Relaxed structures from a DFT study of interstitial O in amorphous Ga-Zn oxide (Ga:Zn = 1:5)

They can include metastable forms and reference structures, such as a clean host or a free molecule. Learned potentials proposed many of the starting structures, and made any amorphous part.

A periodic cell (Ga12O79Zn60), relaxed in r2SCAN:
151
Lattice="12.3414 0 0 0 12.3414 0 0 0 12.3414" pbc="T T T"
Zn 3.497 7.571 0.015
Zn 6.365 2.64 0.34
Zn 3.17 10.243 0.329
Ga 0.254 11.669 0.274
Zn 2.858 2.805 0.518
O 0.933 3.793 0.47
Zn 6.413 10.955 0.616
O 4.846 3.766 0.73
O 4.515 11.576 0.719
O 8.031 5.475 0.752
Zn 11.921 8.293 0.81
O 8.128 2.232 0.888
Zn 8.677 8.363 0.937
Ga 1.542 5.467 0.988
Zn 9.27 3.866 1.145
O 9.59 11.977 1.067
O 0.028 0.713 1.444
O 0.171 6.588 1.417
O 6.894 9.103 1.367
O 0.05 10.179 1.425
Ga 6.167 7.421 1.509
O 2.856 8.719 1.477
O 7.854 6.533 1.784
Ga 8.351 0.728 1.966
Zn 0.217 2.751 1.992
O 10.238 8.63 1.957
Zn 10.479 10.584 2.111
Zn 4.518 4.951 2.234
O 6.996 11.876 2.194
O 2.426 2.36 2.273
O 10.874 3.775 2.383
O 2.592 5.284 2.495
Zn 1.54 9.813 2.613
Zn 11.515 5.599 2.74
Zn 4.421 11.817 2.697
Zn 1.612 0.712 2.797
O 4.982 6.898 2.768
Zn 11.111 0.609 3.126
Zn 3.858 8.491 3.227
Zn 7.014 10.17 3.231
O 2.434 11.466 3.255
O 9.207 1.204 3.55
O 8.094 3.818 3.459
O 5.024 10.056 3.488
O 4.781 1.1 3.625
Zn 8.227 5.697 3.602
O 0.193 1.684 3.79
Zn 3.668 2.639 3.766
Ga 9.981 8.193 3.799
Zn 9.787 3.062 3.929
O 4.983 4.144 3.915
O 10.072 6.32 3.907
O 10.494 11.31 3.916
O 8.348 8.963 4.052
Ga 2.21 5.244 4.324
O 2.212 8.996 4.27
Zn 6.6 3.221 4.42
O 0.434 5.836 4.429
Zn 5.182 6.035 4.717
O 11.414 8.686 4.801
Zn 0.766 7.783 4.869
O 7.018 6.235 4.952
O 2.35 3.532 5.079
Zn 8.856 12.199 5.052
Zn 5.562 0.467 5.223
O 3.385 6.313 5.233
Zn 2.414 10.918 5.169
O 7.008 11.294 5.163
Zn 0.454 2.813 5.259
Zn 5.202 10.25 5.449
O 10.882 3.369 5.497
Zn 11.002 5.396 5.535
Zn 11.307 10.512 5.476
Zn 8.008 9.685 5.827
O 6.192 2.164 5.944
O 5.156 8.545 6.184
O 4.008 11.671 6.172
O 0.729 11.057 6.272
Zn 3.369 7.894 6.427
Ga 7.669 6.521 6.605
O 9.648 10.62 6.566
O 8.77 0.996 6.702
O 1.453 7.932 6.711
O 9.3 5.71 6.767
Zn 10.276 2.195 6.956
Zn 2.795 3.182 7.006
O 0.965 2.266 7.071
O 7.97 8.274 7.167
Zn 0.58 0.348 7.321
Ga 7.168 1.65 7.4
O 11.961 5.348 7.357
Zn 0.659 9.504 7.538
Zn 1.31 6.268 7.623
O 6.251 5.974 7.704
Zn 9.657 8.974 7.829
Zn 5.809 8.105 7.928
Zn 4.353 0.147 7.968
O 11.112 0.667 8.005
O 2.578 4.838 8.096
O 6.274 0.28 8.245
Zn 0.047 3.557 8.193
Ga 10.275 5.292 8.227
Zn 9.449 11.916 8.178
O 3.693 2.026 8.314
Zn 4.337 5.638 8.314
O 3.876 7.503 8.381
O 10.383 3.474 8.513
O 11.446 8.713 8.458
O 7.57 2.872 8.721
Zn 6.855 4.584 8.953
O 1.58 9.856 9.177
O 1.239 0.416 9.252
O 9.344 10.224 9.34
Zn 2.117 2.108 9.62
O 1.187 6.839 9.609
Zn 2.621 8.287 9.583
Zn 9.235 2.452 9.749
O 10.4 6.323 9.722
O 6.319 8.629 9.68
O 4.966 4.525 9.848
Ga 11.835 7.487 9.815
O 3.981 11.634 9.81
O 8.844 0.536 9.949
Zn 11.732 0.855 9.851
Zn 4.815 2.584 9.85
O 0.822 3.577 9.972
Ga 2.14 11.335 10.012
Zn 6.949 0.25 10.089
Zn 1.981 5.116 10.125
Zn 5.085 10.021 10.315
Zn 11.005 10.014 10.273
O 7.702 5.519 10.351
Zn 7.949 9.523 10.373
Zn 6.699 7.093 10.769
O 10.767 2.039 11.038
O 5.897 1.559 11.13
O 3.597 9.051 11.116
O 6.718 10.892 11.091
O 11.477 11.647 11.147
O 3.232 2.054 11.193
Ga 9.216 6.01 11.252
O 11.62 8.513 11.3
Zn 11.787 3.638 11.463
O 8.562 7.838 11.467
Zn 4.274 0.438 11.568
Zn 9.784 0.392 11.671
Zn 4.731 5.063 11.654
O 2.742 5.792 11.887
O 1.917 11.497 11.852
O 10.267 4.714 11.986
O 5.403 6.85 12.256

A periodic cell (Ga12O79Zn60), relaxed in HSE06:
151
Lattice="12.3414 0 0 0 12.3414 0 0 0 12.3414" pbc="T T T"
Zn 3.502 7.575 0.021
Zn 6.359 2.633 0.343
Zn 3.172 10.242 0.311
Ga 0.252 11.658 0.272
Zn 2.855 2.82 0.515
O 0.932 3.803 0.469
Zn 6.4 10.938 0.624
O 4.842 3.773 0.727
O 4.511 11.572 0.719
O 8.022 5.481 0.768
Zn 11.911 8.29 0.803
O 8.12 2.239 0.907
Zn 8.667 8.34 0.95
Ga 1.539 5.471 0.99
Zn 9.273 3.874 1.134
O 9.611 11.995 1.077
O 0.032 0.705 1.433
O 0.175 6.591 1.418
O 6.889 9.086 1.372
O 0.052 10.173 1.422
Ga 6.166 7.411 1.513
O 2.862 8.729 1.476
O 7.841 6.51 1.778
Ga 8.357 0.729 1.967
Zn 0.22 2.75 1.987
O 10.235 8.63 1.953
Zn 10.483 10.579 2.113
Zn 4.507 4.949 2.237
O 7.018 11.867 2.182
O 2.427 2.35 2.264
O 10.876 3.782 2.374
O 2.581 5.274 2.497
Zn 1.549 9.816 2.613
Zn 11.518 5.605 2.745
Zn 4.408 11.814 2.701
Zn 1.597 0.711 2.785
O 4.975 6.896 2.761
Zn 11.102 0.614 3.109
Zn 3.859 8.503 3.224
Zn 7.012 10.176 3.237
O 2.424 11.472 3.258
O 9.206 1.205 3.55
O 8.096 3.826 3.494
O 5.025 10.062 3.496
O 4.782 1.097 3.622
Zn 8.23 5.701 3.616
O 0.183 1.687 3.777
Zn 3.666 2.634 3.755
Ga 9.99 8.196 3.795
Zn 9.791 3.063 3.919
O 4.979 4.141 3.911
O 10.075 6.329 3.907
O 10.499 11.318 3.909
O 8.363 8.969 4.044
Ga 2.211 5.238 4.326
O 2.215 9 4.273
Zn 6.592 3.223 4.427
O 0.44 5.836 4.432
Zn 5.184 6.029 4.705
O 11.422 8.691 4.788
Zn 0.772 7.786 4.877
O 7.017 6.252 4.958
O 2.348 3.528 5.075
Zn 8.849 12.204 5.054
Zn 5.556 0.471 5.224
O 3.385 6.302 5.232
Zn 2.406 10.925 5.169
O 7.009 11.288 5.165
Zn 0.453 2.804 5.253
O 10.883 3.367 5.494
Zn 11.003 5.389 5.536
Zn 5.204 10.255 5.456
Zn 11.304 10.515 5.463
Zn 8.02 9.675 5.819
O 6.197 2.157 5.949
O 5.152 8.56 6.2
O 4.009 11.677 6.171
O 0.722 11.059 6.278
Zn 3.379 7.875 6.43
Ga 7.674 6.519 6.606
O 9.649 10.621 6.561
O 8.766 0.999 6.706
O 1.46 7.927 6.715
O 9.3 5.706 6.771
Zn 10.267 2.202 6.956
Zn 2.783 3.179 7.008
O 0.957 2.266 7.067
O 7.981 8.267 7.162
Zn 0.57 0.348 7.332
Ga 7.168 1.652 7.404
O 11.963 5.348 7.357
Zn 0.67 9.499 7.539
Zn 1.313 6.265 7.627
O 6.258 5.965 7.698
Zn 9.658 8.993 7.829
Zn 5.813 8.084 7.93
Zn 4.358 0.151 7.971
O 11.106 0.672 8.009
O 2.58 4.834 8.099
Zn 0.049 3.56 8.194
Ga 10.283 5.289 8.219
Zn 9.445 11.921 8.176
O 6.276 0.287 8.251
O 3.687 2.024 8.318
Zn 4.341 5.628 8.322
O 3.877 7.488 8.385
O 10.387 3.477 8.511
O 11.449 8.724 8.463
O 7.575 2.878 8.713
Zn 6.857 4.587 8.967
O 1.596 9.859 9.169
O 1.234 0.411 9.258
O 9.344 10.229 9.344
Zn 2.116 2.098 9.626
O 1.181 6.84 9.609
Zn 2.623 8.286 9.577
Zn 9.238 2.448 9.743
O 10.407 6.325 9.706
O 6.323 8.629 9.677
Ga 11.835 7.492 9.807
O 3.977 11.629 9.809
Zn 11.725 0.845 9.853
Zn 4.8 2.584 9.861
O 4.971 4.522 9.856
O 8.843 0.539 9.96
O 0.825 3.574 9.971
Ga 2.14 11.334 10.01
Zn 6.95 0.253 10.096
Zn 1.97 5.12 10.124
O 7.707 5.534 10.348
Zn 5.088 10.017 10.312
Zn 11.007 10.011 10.271
Zn 7.942 9.53 10.368
Zn 6.711 7.106 10.784
O 10.771 2.042 11.036
O 5.892 1.558 11.135
O 3.602 9.042 11.112
O 6.713 10.891 11.096
O 11.477 11.641 11.149
O 3.228 2.045 11.199
Ga 9.225 6.021 11.229
O 11.618 8.506 11.292
Zn 11.783 3.643 11.46
O 8.575 7.838 11.471
Zn 4.276 0.43 11.561
Zn 9.797 0.401 11.676
Zn 4.727 5.072 11.657
O 1.907 11.483 11.844
O 2.736 5.798 11.892
O 10.262 4.73 11.975
O 5.405 6.852 12.259

A periodic cell (Ga12O79Zn60, charge -1, net moment 1 μB), relaxed in r2SCAN:
151
Lattice="12.3414 0 0 0 12.3414 0 0 0 12.3414" pbc="T T T"
O 9.183 10.124 0.065
Zn 6.263 2.611 0.3
Zn 3.177 10.236 0.292
Ga 0.282 11.691 0.271
O 0.901 3.82 0.482
Zn 2.811 2.772 0.553
Zn 6.409 10.953 0.589
O 4.785 3.772 0.719
O 4.492 11.589 0.725
Zn 11.871 8.285 0.816
O 8 2.257 0.929
Zn 8.649 8.377 0.887
Ga 1.536 5.484 0.996
O 9.807 0.085 1.294
Zn 9.189 3.824 1.343
O 6.771 9.118 1.336
O 0.185 0.767 1.397
O 0.161 6.592 1.418
O 12.334 10.196 1.389
Ga 6.223 7.365 1.505
O 2.847 8.725 1.452
O 7.896 6.629 1.645
Zn 10.265 10.552 1.887
Zn 0.258 2.736 2.035
O 10.246 8.546 1.994
Ga 8.274 0.822 2.086
Zn 4.493 4.973 2.219
O 7.059 11.828 2.186
O 2.4 2.387 2.339
O 10.952 3.743 2.43
O 2.583 5.309 2.507
Zn 1.471 9.786 2.574
Zn 11.502 5.606 2.741
Zn 4.314 11.74 2.705
O 5.002 6.901 2.787
Zn 1.603 0.702 2.858
Zn 11.036 0.567 2.962
O 8.244 3.982 3.194
Zn 3.851 8.504 3.193
Zn 6.976 10.075 3.187
O 2.369 11.419 3.27
Zn 8.231 5.926 3.398
O 5.004 10.056 3.525
O 4.711 1.017 3.633
O 9.056 1.278 3.71
O 0.099 1.562 3.828
Zn 3.72 2.634 3.794
Ga 9.993 8.197 3.805
O 10.383 11.27 3.792
O 5.007 4.134 3.868
O 10.092 6.318 3.948
Zn 9.81 3.076 3.955
O 8.29 8.849 4.059
O 2.171 8.953 4.209
Ga 2.211 5.237 4.343
Zn 6.786 3.616 4.416
O 0.44 5.827 4.44
Zn 5.185 6.068 4.683
Zn 6.047 0.609 4.844
O 11.412 8.69 4.82
Zn 0.753 7.767 4.875
O 7.05 5.846 4.973
O 2.331 3.512 5.079
O 7.017 11.29 5.132
Zn 8.922 12.157 5.106
Zn 0.426 2.753 5.239
Zn 2.311 10.83 5.189
O 3.406 6.281 5.267
Zn 11.252 10.541 5.368
O 10.866 3.36 5.526
Zn 11.007 5.391 5.536
Zn 5.133 10.362 5.489
O 6.448 2.275 5.751
Zn 7.977 9.642 5.798
O 5.225 8.562 6.129
O 0.607 11.04 6.261
O 3.778 11.465 6.306
Zn 3.426 7.922 6.406
O 9.603 10.61 6.525
Ga 7.674 6.441 6.59
O 1.516 7.944 6.686
O 8.764 0.938 6.788
O 9.328 5.708 6.793
Zn 10.258 2.17 6.966
Zn 2.721 3.202 7.022
O 0.918 2.238 7.062
O 7.945 8.215 7.119
Zn 0.532 0.314 7.338
Ga 7.16 1.71 7.344
O 11.997 5.297 7.341
Zn 0.55 9.459 7.492
Zn 1.287 6.301 7.612
O 6.287 5.967 7.757
Zn 9.632 8.963 7.824
Zn 4.259 0.14 7.888
Zn 5.868 8.124 7.904
O 11.078 0.665 8.049
O 2.557 4.862 8.111
O 6.173 0.409 8.187
Zn 0.031 3.513 8.219
Ga 10.337 5.289 8.221
O 11.398 8.396 8.174
Zn 9.458 11.872 8.226
O 3.607 2.026 8.31
Zn 4.324 5.655 8.311
O 3.924 7.531 8.361
O 10.367 3.466 8.504
O 7.567 2.915 8.684
Zn 6.841 4.602 9.059
O 1.512 9.825 9.11
O 1.18 0.415 9.266
O 9.349 10.183 9.334
Zn 2.602 8.29 9.519
O 1.157 6.873 9.598
Zn 2.045 2.103 9.664
Zn 9.195 2.443 9.716
O 6.346 8.647 9.686
Zn 4.732 2.576 9.816
O 4.933 4.514 9.834
O 10.488 6.208 9.793
Ga 11.806 7.588 9.762
O 3.917 11.627 9.762
Zn 11.673 0.859 9.896
Zn 6.892 0.298 10.016
O 8.803 0.539 10.035
O 0.756 3.59 10.016
Ga 2.079 11.295 9.955
Zn 1.898 5.14 10.124
Zn 5.031 10.009 10.245
Zn 7.909 9.658 10.483
O 7.604 5.408 10.607
Zn 6.679 7.118 10.79
Zn 10.528 10.058 10.89
O 10.703 2.142 11.037
O 6.565 10.981 11.032
O 5.828 1.575 11.082
O 3.566 9.037 11.071
O 3.174 2.034 11.221
Ga 9.238 6.008 11.2
O 11.413 11.746 11.228
O 11.596 8.523 11.287
O 8.541 7.755 11.396
Zn 4.228 0.396 11.518
Zn 11.686 3.695 11.585
Zn 4.663 5.061 11.631
Zn 9.741 0.531 11.774
O 1.907 11.449 11.798
O 2.706 5.804 11.876
O 10.081 4.791 12.249
O 5.366 6.821 12.257
Zn 3.498 7.579 12.337

A periodic cell (Ga12O79Zn60, charge -1, net moment 1 μB), relaxed in HSE06:
151
Lattice="12.3414 0 0 0 12.3414 0 0 0 12.3414" pbc="T T T"
Zn 3.504 7.586 0
Zn 6.273 2.603 0.307
Zn 3.164 10.238 0.276
Ga 0.271 11.69 0.271
Zn 2.817 2.794 0.543
O 0.901 3.829 0.479
Zn 6.367 10.928 0.602
O 4.797 3.779 0.715
O 4.47 11.59 0.729
Zn 11.855 8.28 0.79
O 8.014 2.239 0.932
Zn 8.624 8.322 0.95
Ga 1.532 5.489 0.995
Zn 9.183 3.825 1.349
O 9.762 12.306 1.25
O 0.139 0.754 1.406
O 0.159 6.595 1.413
O 2.846 8.735 1.45
O 6.765 9.103 1.351
O 0.002 10.189 1.381
Ga 6.211 7.353 1.522
O 7.842 6.564 1.675
Zn 0.264 2.739 2.029
O 10.246 8.568 1.993
Zn 10.345 10.537 1.964
Ga 8.289 0.785 2.06
Zn 4.479 4.969 2.219
O 7.044 11.829 2.18
O 2.402 2.372 2.32
O 10.955 3.749 2.421
O 2.567 5.295 2.507
Zn 1.484 9.788 2.576
Zn 11.507 5.608 2.746
Zn 4.302 11.743 2.712
Zn 1.583 0.705 2.848
O 4.975 6.901 2.786
Zn 11.032 0.577 2.973
O 8.245 3.953 3.215
Zn 3.843 8.514 3.193
Zn 6.963 10.082 3.189
O 2.353 11.428 3.271
Zn 8.226 5.894 3.419
O 4.994 10.062 3.535
O 4.696 1.012 3.646
O 9.1 1.253 3.664
O 0.103 1.589 3.819
Zn 3.71 2.631 3.784
Ga 9.995 8.193 3.804
O 10.422 11.282 3.821
Zn 9.823 3.066 3.944
O 4.998 4.132 3.861
O 10.089 6.322 3.942
O 8.304 8.863 4.046
O 2.168 8.959 4.216
Ga 2.21 5.236 4.343
Zn 6.772 3.616 4.426
O 0.443 5.828 4.442
Zn 5.178 6.06 4.668
O 11.409 8.68 4.82
Zn 6.026 0.608 4.859
Zn 0.758 7.771 4.887
O 7.04 5.833 4.99
O 2.332 3.516 5.077
O 7.017 11.293 5.131
Zn 8.922 12.155 5.098
Zn 0.429 2.761 5.242
Zn 2.309 10.844 5.19
O 3.401 6.273 5.269
Zn 11.259 10.524 5.39
O 10.866 3.364 5.523
Zn 11.003 5.391 5.539
Zn 5.131 10.356 5.498
O 6.449 2.268 5.757
Zn 7.976 9.635 5.787
O 5.228 8.569 6.148
O 0.613 11.039 6.277
O 3.785 11.479 6.3
Zn 3.438 7.903 6.419
O 9.596 10.61 6.512
Ga 7.673 6.431 6.595
O 1.523 7.94 6.695
O 8.763 0.953 6.771
O 9.326 5.704 6.802
Zn 10.255 2.182 6.966
Zn 2.721 3.201 7.022
O 0.917 2.245 7.064
O 7.953 8.203 7.101
Zn 0.53 0.321 7.346
Ga 7.164 1.715 7.346
O 11.994 5.305 7.346
Zn 0.568 9.452 7.506
Zn 1.294 6.294 7.618
O 6.293 5.966 7.763
Zn 9.631 8.966 7.806
Zn 4.268 0.145 7.892
Zn 5.879 8.107 7.914
O 11.075 0.673 8.043
O 2.564 4.858 8.114
O 6.183 0.414 8.186
Zn 0.036 3.526 8.22
Ga 10.338 5.284 8.22
O 11.398 8.41 8.188
Zn 9.452 11.884 8.201
O 3.61 2.028 8.31
Zn 4.33 5.654 8.325
O 3.928 7.527 8.373
O 10.374 3.468 8.506
O 7.571 2.925 8.674
Zn 6.844 4.608 9.078
O 1.516 9.831 9.124
O 1.179 0.416 9.267
O 9.345 10.194 9.299
Zn 2.599 8.292 9.522
O 1.159 6.867 9.599
Zn 2.052 2.097 9.664
Zn 9.194 2.442 9.712
O 6.364 8.662 9.687
Zn 4.722 2.582 9.828
O 4.936 4.515 9.845
O 10.492 6.2 9.79
Ga 11.809 7.568 9.752
O 3.909 11.626 9.763
Zn 11.671 0.867 9.887
Zn 6.891 0.308 10.021
O 8.802 0.542 10.025
O 0.761 3.587 10.015
Ga 2.077 11.303 9.96
Zn 1.899 5.138 10.128
Zn 5.034 10.009 10.246
Zn 7.912 9.693 10.474
O 7.614 5.434 10.605
Zn 6.714 7.153 10.82
Zn 10.6 10.065 10.774
O 10.704 2.14 11.037
O 6.547 10.997 11.043
O 5.827 1.581 11.088
O 3.57 9.036 11.071
O 3.177 2.029 11.221
Ga 9.243 6.02 11.201
O 11.426 11.749 11.215
O 11.615 8.527 11.261
O 8.585 7.768 11.425
Zn 4.237 0.392 11.512
Zn 11.678 3.701 11.584
Zn 4.682 5.08 11.639
Zn 9.756 0.528 11.76
O 1.89 11.453 11.798
O 2.706 5.809 11.885
O 10.073 4.792 12.243
O 9.167 10.091 12.25
O 5.369 6.836 12.261

A periodic cell (Ga12O79Zn60, charge -2), relaxed in r2SCAN:
151
Lattice="12.3414 0 0 0 12.3414 0 0 0 12.3414" pbc="T T T"
O 9.148 10.349 0.009
Zn 6.231 2.622 0.299
Zn 3.233 10.226 0.29
Ga 0.338 11.662 0.256
O 0.89 3.818 0.505
Zn 2.829 2.794 0.55
Zn 6.446 10.949 0.561
O 4.762 3.797 0.702
O 4.512 11.599 0.74
Zn 11.848 8.303 0.844
Zn 8.636 8.481 0.822
O 7.947 2.288 0.958
Ga 1.52 5.495 1.003
O 6.746 9.108 1.323
O 9.884 0.3 1.421
O 0.334 0.756 1.367
Zn 9.152 3.846 1.36
O 0.128 6.584 1.434
O 2.856 8.727 1.447
O 0.005 10.215 1.405
Ga 6.251 7.341 1.483
O 7.893 6.579 1.618
Zn 10.119 10.63 1.79
Zn 0.263 2.73 2.042
O 10.225 8.617 1.969
Ga 8.249 0.861 2.115
O 7.121 11.782 2.15
Zn 4.485 4.986 2.213
O 2.486 2.428 2.354
O 10.922 3.678 2.463
O 2.577 5.332 2.509
Zn 1.49 9.804 2.572
Zn 11.479 5.551 2.741
Zn 4.383 11.754 2.733
Zn 1.743 0.738 2.836
O 5.006 6.911 2.769
Zn 11.256 0.466 2.873
O 8.259 4.013 3.216
Zn 3.869 8.52 3.184
Zn 6.978 10.051 3.177
O 2.413 11.425 3.29
Zn 8.233 5.959 3.384
O 5.017 10.058 3.536
O 4.851 1.032 3.621
O 0.173 1.567 3.796
Zn 3.812 2.62 3.817
Ga 10.006 8.21 3.761
O 10.362 11.379 3.811
O 8.527 1.319 3.891
O 5.026 4.166 3.862
O 10.104 6.33 3.943
Zn 9.723 2.955 3.959
O 8.301 8.838 4.051
O 2.172 8.944 4.198
Ga 2.22 5.218 4.346
O 0.437 5.791 4.445
Zn 6.811 3.692 4.466
Zn 6.423 0.785 4.625
Zn 5.182 6.1 4.664
Zn 0.751 7.745 4.848
O 11.439 8.716 4.755
O 7.049 5.871 4.97
O 2.349 3.493 5.08
O 7.018 11.275 5.129
Zn 8.947 12.123 5.15
Zn 0.418 2.741 5.237
Zn 2.305 10.802 5.197
O 3.404 6.281 5.271
Zn 11.245 10.545 5.345
O 10.829 3.29 5.502
Zn 10.978 5.337 5.521
Zn 5.165 10.453 5.498
O 6.436 2.367 5.805
Zn 7.967 9.63 5.787
O 5.213 8.611 6.13
O 0.59 11.029 6.26
Zn 3.421 7.946 6.392
O 3.727 11.412 6.354
O 9.611 10.588 6.52
Ga 7.672 6.43 6.599
O 1.501 7.928 6.667
O 8.741 0.915 6.836
O 9.314 5.662 6.796
Zn 10.236 2.149 6.995
Zn 2.712 3.192 7.021
O 0.902 2.225 7.056
O 7.95 8.202 7.107
Zn 0.521 0.296 7.349
O 11.98 5.26 7.325
Ga 7.138 1.721 7.361
Zn 0.528 9.436 7.48
Zn 1.262 6.288 7.598
O 6.283 5.955 7.759
Zn 9.62 8.959 7.836
Zn 4.246 0.136 7.873
Zn 5.86 8.143 7.891
O 11.073 0.649 8.067
O 2.541 4.858 8.105
O 6.144 0.43 8.204
Zn 0.021 3.488 8.232
Ga 10.33 5.264 8.229
O 11.386 8.36 8.167
O 3.582 2.019 8.313
Zn 4.315 5.652 8.292
O 3.915 7.527 8.346
Zn 9.447 11.861 8.257
O 10.361 3.441 8.525
O 7.572 2.899 8.724
Zn 6.835 4.59 9.068
O 1.504 9.808 9.089
O 1.171 0.4 9.268
O 9.359 10.174 9.335
Zn 2.59 8.273 9.511
O 1.141 6.86 9.584
Zn 2.032 2.086 9.675
O 6.366 8.655 9.663
O 3.915 11.616 9.747
Zn 9.189 2.422 9.775
Zn 4.718 2.563 9.812
O 4.907 4.503 9.816
O 10.486 6.177 9.804
Ga 11.786 7.574 9.773
Zn 11.657 0.851 9.921
Ga 2.084 11.275 9.931
Zn 6.881 0.301 10.018
O 0.747 3.579 10.029
O 8.793 0.512 10.063
Zn 1.888 5.134 10.121
Zn 5.028 9.989 10.21
O 7.585 5.375 10.629
Zn 7.936 9.689 10.55
Zn 6.708 7.128 10.77
Zn 10.514 10.042 10.93
O 6.524 10.983 11.006
O 5.811 1.577 11.086
O 10.685 2.102 11.076
O 3.567 9.02 11.055
O 3.16 2.018 11.227
Ga 9.217 6.001 11.22
O 11.45 11.733 11.24
O 11.611 8.514 11.298
O 8.559 7.746 11.362
Zn 4.223 0.376 11.514
Zn 11.662 3.662 11.606
Zn 4.676 5.08 11.607
Zn 9.711 0.369 11.813
O 1.95 11.415 11.774
O 2.685 5.806 11.877
O 5.367 6.826 12.233
O 10.074 4.78 12.264
Zn 3.504 7.574 12.335

A periodic cell (Ga12O79Zn60, charge -2), relaxed in HSE06:
151
Lattice="12.3414 0 0 0 12.3414 0 0 0 12.3414" pbc="T T T"
O 9.136 10.323 0.006
Zn 6.231 2.618 0.299
Zn 3.229 10.229 0.276
Ga 0.333 11.652 0.257
Zn 2.828 2.805 0.546
O 0.893 3.823 0.503
Zn 6.436 10.94 0.571
O 4.764 3.802 0.697
O 4.506 11.597 0.74
Zn 11.841 8.3 0.835
Zn 8.633 8.464 0.828
O 7.942 2.289 0.973
Ga 1.519 5.496 1.003
O 6.743 9.102 1.33
O 9.875 0.292 1.414
O 0.322 0.746 1.363
Zn 9.154 3.845 1.361
O 0.134 6.583 1.43
O 2.862 8.736 1.446
O 0.011 10.208 1.403
Ga 6.249 7.342 1.489
O 7.882 6.579 1.633
Zn 10.105 10.623 1.778
Zn 0.262 2.725 2.032
O 10.227 8.614 1.97
Ga 8.252 0.859 2.119
O 7.131 11.782 2.149
Zn 4.477 4.985 2.212
O 2.489 2.415 2.346
O 10.928 3.686 2.456
O 2.569 5.322 2.509
Zn 1.5 9.809 2.573
Zn 11.486 5.56 2.748
Zn 4.376 11.753 2.735
Zn 1.722 0.738 2.831
O 5 6.911 2.763
Zn 11.251 0.453 2.868
O 8.265 4.017 3.223
Zn 3.868 8.53 3.182
Zn 6.975 10.056 3.181
O 2.407 11.434 3.29
Zn 8.24 5.958 3.396
O 5.017 10.062 3.542
O 4.853 1.031 3.619
O 0.159 1.572 3.786
Zn 3.813 2.618 3.805
Ga 10.013 8.214 3.758
O 10.362 11.374 3.809
O 8.55 1.32 3.883
O 5.027 4.164 3.854
O 10.109 6.338 3.945
Zn 9.733 2.962 3.953
O 8.312 8.843 4.046
O 2.175 8.95 4.202
Ga 2.221 5.216 4.346
O 0.446 5.793 4.447
Zn 6.811 3.696 4.466
Zn 6.412 0.776 4.632
Zn 5.182 6.093 4.648
O 11.441 8.714 4.752
Zn 0.757 7.751 4.857
O 7.047 5.871 4.978
O 2.349 3.495 5.077
O 7.019 11.274 5.134
Zn 8.941 12.122 5.144
Zn 0.419 2.738 5.232
Zn 2.298 10.813 5.198
O 3.406 6.274 5.266
Zn 11.239 10.538 5.343
O 10.833 3.295 5.502
Zn 10.976 5.339 5.525
Zn 5.162 10.448 5.504
O 6.45 2.361 5.8
Zn 7.975 9.62 5.783
O 5.216 8.619 6.147
O 0.583 11.03 6.264
O 3.728 11.426 6.345
Zn 3.432 7.928 6.401
O 9.607 10.586 6.519
Ga 7.674 6.426 6.601
O 1.508 7.927 6.672
O 8.742 0.919 6.832
O 9.311 5.659 6.804
Zn 10.232 2.155 6.994
Zn 2.704 3.192 7.022
O 0.896 2.227 7.053
O 7.955 8.193 7.104
O 11.978 5.267 7.328
Zn 0.514 0.298 7.356
Ga 7.143 1.721 7.358
Zn 0.535 9.431 7.486
Zn 1.262 6.289 7.605
O 6.287 5.952 7.757
Zn 9.617 8.969 7.843
Zn 4.252 0.14 7.873
Zn 5.87 8.126 7.899
O 11.068 0.652 8.068
O 2.542 4.858 8.104
O 6.15 0.436 8.202
Zn 0.024 3.497 8.229
Ga 10.333 5.264 8.226
O 11.383 8.366 8.175
O 3.579 2.02 8.314
Zn 4.317 5.65 8.3
Zn 9.444 11.863 8.252
O 3.918 7.521 8.355
O 10.367 3.447 8.521
O 7.576 2.905 8.708
Zn 6.832 4.588 9.073
O 1.512 9.812 9.089
O 1.168 0.395 9.271
O 9.351 10.181 9.338
Zn 2.587 8.274 9.511
O 1.135 6.861 9.587
Zn 2.035 2.076 9.679
O 6.373 8.658 9.669
O 3.91 11.613 9.746
Zn 9.193 2.42 9.761
Zn 4.705 2.566 9.821
O 4.908 4.503 9.822
O 10.485 6.175 9.796
Ga 11.782 7.572 9.77
Zn 11.653 0.834 9.919
Ga 2.084 11.275 9.933
Zn 6.881 0.307 10.02
O 0.755 3.576 10.023
O 8.791 0.521 10.067
Zn 1.881 5.137 10.12
Zn 5.032 9.987 10.213
O 7.59 5.379 10.621
Zn 7.934 9.704 10.563
Zn 6.722 7.136 10.784
Zn 10.508 10.041 10.933
O 6.514 10.992 11.014
O 5.809 1.581 11.087
O 10.694 2.104 11.066
O 3.57 9.016 11.054
O 3.162 2.01 11.23
Ga 9.219 5.995 11.21
O 11.444 11.73 11.249
O 11.608 8.511 11.289
O 8.569 7.732 11.37
Zn 4.232 0.37 11.507
Zn 11.662 3.667 11.597
Zn 4.677 5.09 11.611
Zn 9.729 0.402 11.812
O 1.937 11.407 11.77
O 2.683 5.811 11.882
O 5.371 6.83 12.239
O 10.069 4.776 12.252
Zn 3.51 7.579 12.34
